Relaxed structures from a DFT study of a C vacancy near the interface of SiO2 on the polar faces of 4H-SiC

They can include metastable forms and reference structures, such as a clean host or a free molecule. Learned potentials proposed many of the starting structures, and made any amorphous part.

A periodic cell (C90H8O63Si120, charge -3, net moment 1 μB), relaxed in r2SCAN:
281
Lattice="11.0972 0 0 -0.4268 11.089 0 -0.8096 0.6209 25.9901" pbc="T T T"
C 4.058 4.631 0.501
C 4.93 1.628 0.641
C 3.167 7.62 0.625
C 7.956 1.036 0.735
C 0.97 5.295 0.728
C 6.156 6.855 0.694
C 8.272 9.022 0.697
C 10.846 0.106 0.757
C 1.883 2.376 0.755
C 10.012 3.048 0.778
C 7.03 3.883 0.772
C 9.179 6.06 0.813
C 0.178 8.282 0.792
C 5.3 9.81 0.774
C 2.314 10.555 0.751
Si 3.623 2.89 1.249
Si 2.752 5.848 1.185
Si 5.737 5.122 1.306
Si 4.878 8.082 1.343
Si 7.026 10.314 1.287
Si 1.458 0.655 1.39
Si 6.591 2.169 1.361
Si 0.605 3.572 1.393
Si 8.732 4.311 1.4
Si -0.228 6.58 1.441
Si 7.851 7.315 1.361
Si 1.888 8.814 1.351
Si 9.981 9.493 1.385
Si 4.031 11.036 1.375
Si 9.627 1.36 1.501
C 2.748 5.838 3.122
C 6.586 2.143 3.231
C 3.619 2.892 3.155
C 5.726 5.105 3.192
C 7.873 7.312 3.232
C 4.879 8.065 3.206
C 1.899 8.801 3.22
C 7.029 10.304 3.187
C 4.029 11.029 3.234
C 1.464 0.661 3.252
C 9.597 1.383 3.324
C 0.615 3.604 3.257
C 8.731 4.347 3.261
C -0.225 6.566 3.284
C 9.996 9.516 3.254
Si 2.341 4.116 3.835
Si 4.447 6.338 3.836
Si 6.586 8.567 3.849
Si 6.157 0.418 3.897
Si 3.184 1.168 3.888
Si 0.208 1.888 3.931
Si 8.286 2.621 3.906
Si 5.305 3.376 3.857
Si 10.441 4.838 3.902
Si 7.434 5.587 3.865
Si 1.496 7.071 3.863
Si 9.579 7.801 3.897
Si 3.605 9.302 3.883
Si 0.62 10.023 3.892
Si 8.72 10.746 3.909
C 5.308 3.368 5.744
C 2.34 4.123 5.732
C 7.438 5.591 5.746
C 4.456 6.33 5.725
C 1.487 7.068 5.745
C 6.589 8.561 5.735
C 3.602 9.266 5.73
C 6.164 0.402 5.754
C 3.175 1.17 5.75
C 0.19 1.897 5.789
C 8.285 2.626 5.773
C 10.435 4.847 5.771
C 9.583 7.806 5.769
C 0.625 10.028 5.773
C 8.728 10.75 5.774
Si 1.494 0.675 6.419
Si 9.572 1.393 6.396
Si 6.563 2.103 6.403
Si 3.607 2.863 6.407
Si 0.638 3.625 6.387
Si 8.718 4.351 6.385
Si 5.722 5.095 6.372
Si 2.762 5.841 6.39
Si -0.216 6.578 6.381
Si 7.859 7.328 6.371
Si 4.874 8.069 6.386
Si 1.926 8.803 6.407
Si 10.019 9.535 6.408
Si 7.005 10.285 6.411
Si 4.004 10.954 6.631
C 5.729 5.106 8.248
C 7.866 7.331 8.241
C 1.439 0.699 8.289
C 9.566 1.397 8.263
C 6.553 2.102 8.269
C 3.608 2.883 8.287
C 0.636 3.644 8.261
C 8.721 4.357 8.257
C 2.764 5.852 8.283
C -0.212 6.594 8.252
C 4.897 8.067 8.264
C 1.929 8.82 8.279
C 10.027 9.535 8.285
C 7.062 10.273 8.285
Si 10.035 3.109 8.845
Si 6.964 3.822 8.836
Si 9.163 6.116 8.825
Si 5.226 9.956 8.818
Si 2.528 10.679 8.795
Si 7.853 0.913 8.902
Si 4.79 1.399 8.927
Si 1.915 2.402 8.907
Si 4.033 4.586 8.906
Si 1.058 5.359 8.901
Si 6.154 6.848 8.883
Si 3.202 7.6 8.899
Si 0.238 8.33 8.893
Si 8.302 9.053 8.898
Si -0.656 11.275 8.9
C 10.051 3.101 10.714
C 6.986 3.85 10.695
C 9.165 6.122 10.68
C 7.875 0.925 10.828
C 1.91 2.415 10.83
C 4.039 4.616 10.826
C 1.055 5.35 10.82
C 6.17 6.832 10.789
C 3.199 7.578 10.82
C 0.201 8.305 10.793
C 8.304 9.048 10.802
C 5.317 9.789 10.835
C 2.335 10.536 10.801
C -0.666 11.279 10.802
C 4.882 1.665 10.923
Si 8.729 4.357 11.1
Si 1.491 0.667 11.389
Si 9.584 1.425 11.436
Si 6.59 2.164 11.443
Si 0.612 3.623 11.442
Si 5.77 5.095 11.382
Si 2.772 5.857 11.439
Si -0.251 6.574 11.385
Si 7.882 7.308 11.381
Si 4.911 8.084 11.44
Si 1.91 8.83 11.394
Si 10.02 9.549 11.388
Si 7.007 10.276 11.423
Si 3.614 2.9 11.488
Si 4.026 11.003 11.465
C 8.74 4.344 12.831
C 1.48 0.686 13.275
C 5.816 5.084 13.282
C -0.281 6.542 13.302
C 7.903 7.278 13.294
C 1.885 8.8 13.298
C 10.021 9.565 13.274
C 7.027 10.286 13.339
C 9.588 1.459 13.436
C 6.629 2.18 13.405
C 0.567 3.633 13.417
C 2.784 5.863 13.364
C 4.919 8.057 13.42
C 4.022 10.982 13.427
C 3.579 2.93 13.482
Si 10.2 4.801 13.849
Si 7.638 5.445 13.8
Si 9.601 7.822 13.846
Si 8.358 2.881 13.885
Si 4.552 6.306 13.918
Si 1.427 7.082 13.889
Si 0.626 10.05 13.879
Si 8.731 10.786 13.926
Si 6.171 0.429 13.96
Si 3.168 1.152 13.963
Si 0.227 1.879 13.985
Si 5.348 3.411 13.958
Si 2.252 4.197 14.036
Si 6.66 8.535 13.959
Si 3.561 9.226 14.026
C 8.729 4.418 15.156
H 1.266 7.143 15.341
O 9.543 7.952 15.49
O 0.675 10.212 15.543
O 6.068 0.428 15.594
O 2.957 1.042 15.612
O 5.508 3.62 15.61
O 4.769 6.163 15.568
O 6.989 8.571 15.611
O 8.742 10.532 15.575
O 0.417 1.662 15.67
O 1.997 4.485 15.673
O 3.329 8.951 15.667
Si 8.49 9.017 16.12
Si 1.529 0.551 16.21
H 8.713 4.466 16.242
Si 5.18 4.912 16.514
Si 6.213 0.756 17.139
H 10.386 1.721 17.061
Si 2.404 5.135 17.095
O 2.443 6.751 17.13
Si 3.078 8.248 17.105
O 7.429 1.802 17.336
O 3.884 4.573 17.436
O 6.271 5.282 17.658
O 8.754 8.969 17.7
O 4.875 1.461 17.752
O 4.536 8.184 17.802
O 1.22 11.507 17.826
O 10.011 1.542 17.939
O 6.074 10.425 17.892
O 2.093 9.101 18.082
O 1.502 4.589 18.335
Si 8.604 2.158 18.379
O 8.723 3.778 18.537
Si 5.573 9.076 18.638
O 8.945 6.49 18.708
Si 8.388 8.001 18.929
Si 1.479 10.333 18.931
Si 4.551 2.22 19.145
O 6.777 8.077 19.054
Si 5.872 5.044 19.244
O 2.987 2.603 19.296
O 5.481 3.489 19.429
Si 8.691 5.086 19.49
Si 1.879 3.713 19.654
H 4.825 5.939 19.726
O 0.068 10.024 19.656
O 8.168 1.452 19.775
O 4.851 9.555 19.993
O 7.214 5.24 20.136
O 0.519 3.012 20.195
O 2.504 10.678 20.168
O 4.968 1.169 20.293
O 9.045 8.598 20.269
O 9.788 4.881 20.656
Si 4.056 10.771 20.674
Si 10.092 9.696 20.818
O 2.431 4.656 20.884
Si 8.666 1.169 21.28
Si -0.523 3.613 21.298
O 9.254 10.991 21.312
O 9.519 2.481 21.723
O 1.042 6.698 21.752
O -0.237 9.021 22.073
O 7.342 0.938 22.201
Si 1.652 5.253 22.184
O 4.515 10.678 22.225
O 0.409 4.221 22.496
Si 0.189 7.634 22.767
Si 5.618 11.532 23.076
O 9.959 6.792 23.202
O 2.532 5.517 23.509
O 5.216 1.584 23.824
O 1.145 7.913 24.042
O 8.843 4.45 24.087
O 4.087 3.698 24.211
O 9.76 2.026 24.309
O 5.073 5.989 24.298
O 3.931 8.178 24.263
O 6.665 8.251 24.269
O 2.373 10.108 24.323
O 8.702 10.376 24.322
O 6.163 10.654 24.295
O -0.004 11.239 24.323
O 2.624 1.57 24.352
Si 9.585 5.871 24.48
Si 3.676 5.175 24.624
Si 4.068 2.205 24.763
Si 5.316 7.509 24.829
Si 2.44 8.558 24.781
Si 7.313 9.67 24.846
Si 1.495 11.314 24.912
Si 9.63 11.622 24.896
Si 8.798 3.116 25.053
O 7.443 2.139 25.317
O -0.094 5.675 25.278
O 8.529 6.747 25.346
H 0.992 3.009 25.65
H 6.256 4.492 25.668
H -0.657 8.856 25.688
H 4.457 10.444 25.673

A periodic cell (C90H8O63Si120, charge -1, net moment 1 μB), relaxed in r2SCAN:
281
Lattice="11.0972 0 0 -0.4268 11.089 0 -0.8096 0.6209 25.9901" pbc="T T T"
C 4.063 4.644 0.492
C 4.934 1.641 0.631
C 3.171 7.632 0.621
C 7.962 1.046 0.726
C 1.887 2.386 0.746
C 0.973 5.305 0.723
C 6.159 6.87 0.692
C 8.279 9.031 0.691
C 2.318 10.565 0.743
C 10.849 0.114 0.751
C 10.015 3.056 0.777
C 7.036 3.899 0.763
C 9.185 6.073 0.808
C 0.185 8.294 0.797
C 5.305 9.821 0.768
Si 3.628 2.906 1.222
Si 2.755 5.86 1.167
Si 6.598 2.184 1.335
Si 5.74 5.137 1.289
Si 7.855 7.327 1.349
Si 4.878 8.094 1.331
Si 1.897 8.826 1.341
Si 7.034 10.324 1.263
Si 4.035 11.048 1.349
Si 1.459 0.664 1.369
Si 0.608 3.581 1.38
Si 8.739 4.324 1.385
Si -0.224 6.59 1.433
Si 9.984 9.504 1.375
Si 9.634 1.367 1.49
C 3.624 2.91 3.139
C 2.752 5.85 3.116
C 1.467 0.668 3.241
C 6.599 2.164 3.215
C 5.73 5.122 3.186
C 7.876 7.326 3.229
C 4.877 8.082 3.21
C 1.907 8.813 3.226
C 7.034 10.315 3.175
C 4.037 11.046 3.22
C 9.605 1.389 3.323
C 0.621 3.61 3.255
C 8.739 4.363 3.254
C -0.22 6.576 3.283
C 9.999 9.526 3.255
Si 6.174 0.441 3.842
Si 3.185 1.19 3.832
Si 5.313 3.394 3.832
Si 2.344 4.13 3.814
Si 4.449 6.352 3.823
Si 6.588 8.579 3.836
Si 0.217 1.892 3.921
Si 8.304 2.638 3.883
Si 10.45 4.847 3.89
Si 7.44 5.6 3.852
Si 1.5 7.079 3.85
Si 9.582 7.808 3.889
Si 3.609 9.325 3.874
Si 0.62 10.03 3.88
Si 8.72 10.753 3.9
C 6.187 0.443 5.711
C 3.172 1.206 5.707
C 5.319 3.39 5.731
C 2.345 4.133 5.722
C 7.444 5.602 5.742
C 4.452 6.354 5.724
C 1.496 7.077 5.742
C 6.581 8.574 5.734
C 0.212 1.886 5.796
C 8.315 2.64 5.758
C 10.451 4.849 5.766
C 9.583 7.808 5.769
C 3.608 9.336 5.767
C 0.622 10.029 5.773
C 8.713 10.753 5.782
Si 1.516 0.66 6.407
Si 9.588 1.391 6.387
Si 6.604 2.148 6.363
Si 3.615 2.897 6.374
Si 0.648 3.62 6.38
Si 8.735 4.366 6.373
Si 5.729 5.12 6.359
Si 2.762 5.845 6.38
Si -0.214 6.579 6.373
Si 7.857 7.337 6.364
Si 4.87 8.088 6.381
Si 1.914 8.803 6.397
Si 10.005 9.535 6.402
Si 6.982 10.293 6.402
Si 4.045 11.124 6.431
C 6.634 2.16 8.238
C 8.741 4.363 8.249
C 5.728 5.119 8.243
C -0.222 6.566 8.249
C 7.847 7.34 8.24
C 1.601 0.616 8.297
C 9.607 1.37 8.259
C 3.632 2.873 8.27
C 0.658 3.599 8.259
C 2.756 5.812 8.278
C 4.855 8.064 8.268
C 1.874 8.738 8.281
C 9.982 9.533 8.286
C 6.89 10.305 8.291
Si 4.937 1.582 8.837
Si 10.047 3.095 8.849
Si 7 3.87 8.835
Si 9.155 6.117 8.828
Si 7.869 0.912 8.908
Si 1.949 2.366 8.92
Si 4.043 4.587 8.914
Si 1.051 5.325 8.909
Si 6.144 6.85 8.889
Si 3.172 7.533 8.913
Si 0.175 8.287 8.905
Si 8.228 9.067 8.904
Si -0.607 11.242 8.908
Si 5.037 9.852 8.985
Si 2.525 10.377 8.957
C 10.049 3.089 10.713
C 6.983 3.846 10.689
C 9.153 6.117 10.681
C 7.874 0.916 10.824
C 1.912 2.395 10.832
C 4.036 4.6 10.825
C 1.046 5.331 10.823
C 6.156 6.827 10.792
C 3.182 7.554 10.829
C 0.183 8.285 10.799
C 8.281 9.046 10.801
C -0.662 11.265 10.802
C 4.88 1.637 10.862
C 5.294 9.773 10.881
C 2.32 10.503 10.851
Si 8.728 4.349 11.106
Si 1.476 0.66 11.418
Si 9.584 1.416 11.445
Si 6.594 2.156 11.44
Si 5.767 5.086 11.392
Si -0.264 6.552 11.402
Si 7.87 7.299 11.392
Si 1.888 8.786 11.438
Si 10.005 9.537 11.397
Si 7.004 10.275 11.446
Si 3.61 2.885 11.49
Si 0.606 3.607 11.455
Si 2.76 5.831 11.457
Si 4.89 8.053 11.479
Si 4.014 10.996 11.51
C 8.735 4.333 12.832
C 1.472 0.672 13.284
C 5.81 5.074 13.28
C -0.291 6.525 13.31
C 7.894 7.267 13.296
C 1.87 8.781 13.319
C 10.01 9.553 13.274
C 7.016 10.277 13.344
C 9.58 1.446 13.434
C 6.616 2.169 13.388
C 0.562 3.617 13.418
C 2.777 5.847 13.37
C 4.909 8.043 13.431
C 4.012 10.978 13.437
C 3.579 2.913 13.47
Si 7.631 5.432 13.806
Si 8.35 2.87 13.884
Si 10.191 4.784 13.859
Si 4.546 6.288 13.935
Si 1.414 7.058 13.912
Si 9.59 7.809 13.856
Si 0.612 10.038 13.898
Si 8.723 10.774 13.937
Si 6.165 0.424 13.977
Si 3.158 1.145 13.981
Si 0.219 1.867 14.001
Si 5.343 3.402 13.965
Si 2.245 4.183 14.047
Si 6.654 8.523 13.976
Si 3.549 9.21 14.05
C 8.715 4.399 15.157
H 1.253 7.116 15.361
O 9.535 7.944 15.493
O 6.064 0.433 15.599
O 2.946 1.037 15.618
O 5.506 3.608 15.605
O 4.777 6.147 15.572
O 6.985 8.563 15.615
O 0.665 10.208 15.551
O 8.735 10.521 15.576
O 0.412 1.655 15.671
O 1.995 4.469 15.672
O 3.319 8.94 15.675
Si 8.485 9.009 16.139
Si 1.521 0.544 16.232
H 8.695 4.439 16.243
Si 5.18 4.896 16.529
H 10.387 1.734 17.085
Si 2.399 5.12 17.105
O 2.443 6.737 17.122
Si 3.075 8.236 17.126
Si 6.215 0.751 17.155
O 7.437 1.793 17.33
O 3.878 4.552 17.429
O 6.272 5.267 17.661
O 8.753 8.964 17.71
O 4.877 1.459 17.756
O 4.539 8.174 17.801
O 1.219 11.5 17.837
O 6.071 10.413 17.888
O 10.009 1.531 17.955
O 2.087 9.094 18.086
O 1.495 4.57 18.334
Si 8.603 2.158 18.387
O 8.726 3.779 18.526
Si 5.572 9.066 18.646
O 8.948 6.487 18.707
Si 8.388 7.994 18.944
Si 1.475 10.322 18.947
O 6.776 8.068 19.056
Si 4.551 2.213 19.156
O 2.987 2.594 19.3
Si 5.878 5.036 19.256
O 5.482 3.482 19.434
Si 8.699 5.082 19.489
Si 1.877 3.7 19.66
H 4.83 5.935 19.727
O 0.059 10.017 19.654
O 8.156 1.458 19.78
O 4.844 9.545 19.995
O 7.223 5.233 20.14
O 0.52 2.998 20.206
O 2.5 10.668 20.178
O 4.968 1.157 20.298
O 9.041 8.595 20.283
O 9.798 4.877 20.65
Si 4.053 10.761 20.681
Si 10.087 9.698 20.822
O 2.428 4.657 20.879
Si 8.664 1.173 21.281
Si -0.521 3.61 21.302
O 9.252 10.996 21.312
O 9.514 2.485 21.732
O 1.047 6.708 21.748
O -0.234 9.035 22.079
O 7.345 0.935 22.208
Si 1.649 5.259 22.176
O 4.516 10.668 22.231
O 0.408 4.229 22.5
Si 0.193 7.645 22.759
Si 5.619 11.529 23.07
O 9.964 6.802 23.198
O 2.533 5.528 23.503
O 5.22 1.584 23.822
O 1.144 7.92 24.045
O 8.837 4.466 24.092
O 4.098 3.709 24.207
O 9.77 2.04 24.311
O 5.082 5.998 24.299
O 3.935 8.187 24.262
O 6.675 8.255 24.267
O 2.383 10.119 24.32
O 8.707 10.384 24.319
O 6.162 10.661 24.305
O -0.001 11.244 24.32
O 2.623 1.585 24.351
Si 9.59 5.884 24.471
Si 3.68 5.187 24.604
Si 4.072 2.215 24.744
Si 5.322 7.52 24.817
Si 2.442 8.567 24.766
Si 7.318 9.676 24.833
Si 1.498 11.323 24.895
Si 9.633 11.632 24.882
Si 8.802 3.128 25.043
O 7.45 2.146 25.314
O -0.093 5.675 25.28
O 8.545 6.771 25.346
H 0.991 3.02 25.641
H 6.262 4.515 25.658
H -0.646 8.869 25.692
H 4.463 10.447 25.666

A periodic cell (C90H8O63Si120, charge -1, net moment 1 μB), relaxed in r2SCAN:
281
Lattice="11.0972 0 0 -0.4268 11.089 0 -0.8096 0.6209 25.9901" pbc="T T T"
C 4.056 4.625 0.496
C 4.925 1.623 0.634
C 3.163 7.612 0.617
C 10.84 0.099 0.75
C 7.952 1.03 0.73
C 1.88 2.37 0.748
C 0.965 5.289 0.722
C 6.153 6.849 0.689
C 8.266 9.016 0.693
C 2.309 10.547 0.74
C 10.008 3.04 0.778
C 7.026 3.878 0.772
C 9.174 6.054 0.808
C 0.17 8.275 0.786
C 5.296 9.803 0.766
Si 3.621 2.887 1.228
Si 2.748 5.841 1.169
Si 6.587 2.163 1.347
Si 5.732 5.118 1.294
Si 7.845 7.31 1.349
Si 4.873 8.073 1.323
Si 1.882 8.805 1.329
Si 7.022 10.31 1.269
Si 4.026 11.03 1.349
Si 1.45 0.647 1.367
Si 0.601 3.566 1.381
Si 8.73 4.305 1.389
Si -0.235 6.572 1.43
Si 9.973 9.487 1.371
Si 9.624 1.352 1.49
C 3.618 2.887 3.147
C 2.746 5.828 3.119
C 1.457 0.652 3.24
C 6.585 2.139 3.23
C 5.723 5.101 3.191
C 7.867 7.309 3.229
C 4.874 8.059 3.198
C 1.888 8.789 3.209
C 9.987 9.509 3.25
C 7.021 10.302 3.184
C 4.023 11.021 3.22
C 9.594 1.376 3.322
C 0.616 3.596 3.256
C 8.729 4.343 3.258
C -0.232 6.558 3.28
Si 3.175 1.166 3.837
Si 5.305 3.375 3.844
Si 2.342 4.108 3.823
Si 4.444 6.334 3.825
Si 1.489 7.055 3.844
Si 6.58 8.564 3.836
Si 3.592 9.288 3.841
Si 6.151 0.417 3.868
Si 0.205 1.88 3.916
Si 8.29 2.619 3.891
Si 10.441 4.829 3.89
Si 7.432 5.584 3.856
Si 9.573 7.793 3.886
Si 0.609 10.012 3.871
Si 8.713 10.741 3.898
C 3.16 1.168 5.718
C 5.314 3.373 5.744
C 2.354 4.103 5.737
C 7.439 5.59 5.746
C 4.453 6.34 5.728
C 1.483 7.044 5.734
C 6.577 8.566 5.733
C 3.579 9.265 5.706
C 6.137 0.408 5.758
C 0.197 1.883 5.787
C 8.293 2.621 5.768
C 10.443 4.832 5.767
C 9.577 7.797 5.767
C 0.612 10.014 5.764
C 8.709 10.748 5.777
Si 1.485 0.655 6.395
Si 9.579 1.387 6.387
Si 6.58 2.125 6.388
Si 3.626 2.851 6.395
Si 0.648 3.611 6.382
Si 8.726 4.352 6.377
Si 5.725 5.108 6.366
Si 2.766 5.825 6.381
Si -0.224 6.563 6.372
Si 7.852 7.33 6.365
Si 4.865 8.083 6.376
Si 1.895 8.769 6.374
Si 9.999 9.526 6.398
Si 6.987 10.286 6.406
Si 3.95 10.982 6.422
C -0.219 6.568 8.247
C 7.851 7.35 8.24
C 1.522 0.643 8.281
C 9.612 1.392 8.259
C 6.643 2.171 8.264
C 3.676 2.781 8.3
C 0.675 3.61 8.261
C 8.748 4.37 8.253
C 5.728 5.141 8.25
C 2.778 5.809 8.279
C 4.852 8.169 8.266
C 1.869 8.734 8.259
C 9.995 9.536 8.282
C 6.978 10.321 8.289
Si 7.009 3.889 8.845
Si 9.158 6.124 8.829
Si 2.429 10.443 8.827
Si 7.902 0.937 8.915
Si 1.954 2.365 8.925
Si 10.062 3.109 8.852
Si 4.059 4.56 8.921
Si 1.064 5.337 8.908
Si 6.136 6.901 8.888
Si 3.191 7.563 8.906
Si 0.181 8.291 8.897
Si 8.259 9.073 8.903
Si -0.631 11.256 8.906
Si 5.038 1.514 9.014
Si 5.159 10.066 8.965
C 10.063 3.107 10.717
C 6.998 3.87 10.7
C 9.165 6.135 10.682
C 7.891 0.941 10.835
C 1.927 2.413 10.836
C 4.048 4.616 10.831
C 1.059 5.349 10.822
C 6.164 6.854 10.79
C 3.196 7.576 10.819
C 0.197 8.305 10.791
C 8.294 9.064 10.802
C 2.348 10.534 10.788
C -0.653 11.282 10.801
C 4.908 1.682 10.944
C 5.309 9.812 10.87
Si 8.744 4.369 11.113
Si 1.494 0.675 11.403
Si 5.778 5.111 11.394
Si -0.25 6.573 11.398
Si 7.881 7.319 11.39
Si 1.907 8.817 11.408
Si 10.018 9.553 11.397
Si 7.019 10.299 11.45
Si 9.601 1.435 11.453
Si 6.625 2.187 11.481
Si 3.619 2.914 11.518
Si 0.62 3.626 11.456
Si 2.773 5.854 11.452
Si 4.902 8.087 11.464
Si 4.027 11.019 11.512
C 8.751 4.351 12.84
C 1.489 0.689 13.274
C 5.823 5.096 13.284
C -0.276 6.547 13.306
C 7.906 7.287 13.294
C 1.887 8.809 13.295
C 10.023 9.571 13.274
C 7.03 10.297 13.347
C 9.597 1.465 13.44
C 6.64 2.193 13.418
C 0.576 3.637 13.418
C 2.79 5.87 13.366
C 4.921 8.068 13.422
C 4.021 10.996 13.437
C 3.589 2.938 13.49
Si 7.647 5.453 13.809
Si 8.372 2.893 13.902
Si 10.209 4.807 13.861
Si 4.558 6.314 13.933
Si 1.43 7.087 13.897
Si 9.603 7.828 13.855
Si 0.627 10.057 13.889
Si 8.738 10.792 13.941
Si 6.176 0.441 13.982
Si 3.169 1.163 13.985
Si 0.236 1.884 13.996
Si 5.357 3.427 13.979
Si 6.665 8.542 13.973
Si 3.56 9.231 14.044
Si 2.255 4.208 14.052
C 8.738 4.427 15.165
H 1.272 7.16 15.346
O 9.545 7.959 15.491
O 0.678 10.221 15.543
O 6.061 0.437 15.603
O 2.956 1.048 15.621
O 5.519 3.639 15.617
O 4.782 6.175 15.571
O 6.994 8.578 15.613
O 8.747 10.534 15.579
O 0.426 1.669 15.666
O 1.992 4.496 15.674
O 3.322 8.953 15.667
Si 8.494 9.022 16.138
Si 1.529 0.556 16.23
H 8.721 4.472 16.251
Si 5.183 4.927 16.535
H 10.391 1.75 17.085
Si 2.397 5.142 17.108
O 2.438 6.758 17.12
Si 3.075 8.254 17.12
Si 6.219 0.759 17.157
O 7.441 1.801 17.328
O 3.878 4.58 17.43
O 6.27 5.296 17.672
O 8.757 8.97 17.711
O 4.882 1.466 17.76
O 4.538 8.189 17.797
O 1.216 11.512 17.836
O 6.08 10.422 17.889
O 10.013 1.545 17.953
O 2.088 9.111 18.081
O 1.496 4.588 18.337
Si 8.604 2.164 18.388
O 8.719 3.785 18.532
Si 5.574 9.077 18.644
O 8.947 6.492 18.709
Si 8.387 8 18.942
Si 1.474 10.334 18.946
O 6.775 8.075 19.053
Si 4.552 2.225 19.156
O 2.987 2.605 19.291
Si 5.877 5.051 19.264
O 5.482 3.495 19.431
Si 8.697 5.089 19.494
Si 1.876 3.71 19.659
H 4.828 5.946 19.743
O 0.06 10.023 19.658
O 8.159 1.456 19.778
O 4.845 9.559 19.991
O 7.223 5.243 20.148
O 0.52 3.005 20.2
O 2.499 10.68 20.177
O 4.965 1.171 20.303
O 9.038 8.6 20.281
O 9.797 4.882 20.653
Si 4.052 10.772 20.679
Si 10.086 9.7 20.823
O 2.43 4.657 20.883
Si 8.663 1.173 21.281
Si -0.523 3.611 21.299
O 9.253 10.997 21.317
O 9.513 2.486 21.728
O 1.039 6.702 21.749
O -0.24 9.027 22.08
O 7.343 0.935 22.208
Si 1.647 5.256 22.179
O 4.513 10.671 22.229
O 0.407 4.223 22.5
Si 0.182 7.636 22.76
Si 5.618 11.527 23.07
O 9.953 6.792 23.199
O 2.528 5.524 23.507
O 5.219 1.579 23.827
O 1.132 7.908 24.045
O 8.831 4.449 24.09
O 4.08 3.694 24.207
O 2.619 1.566 24.35
O 9.757 2.022 24.308
O 5.078 5.978 24.301
O 3.928 8.166 24.26
O 6.666 8.242 24.267
O 2.377 10.101 24.319
O 8.7 10.365 24.321
O 6.157 10.65 24.3
O -0.009 11.23 24.318
Si 9.581 5.869 24.47
Si 3.672 5.172 24.608
Si 4.065 2.2 24.746
Si 5.316 7.501 24.816
Si 2.435 8.548 24.764
Si 7.308 9.663 24.834
Si 1.492 11.306 24.893
Si 9.625 11.615 24.881
Si 8.793 3.113 25.044
O 7.44 2.133 25.319
O -0.101 5.662 25.279
O 8.53 6.748 25.346
H 0.988 3.007 25.643
H 6.25 4.488 25.667
H -0.669 8.847 25.682
H 4.459 10.434 25.664
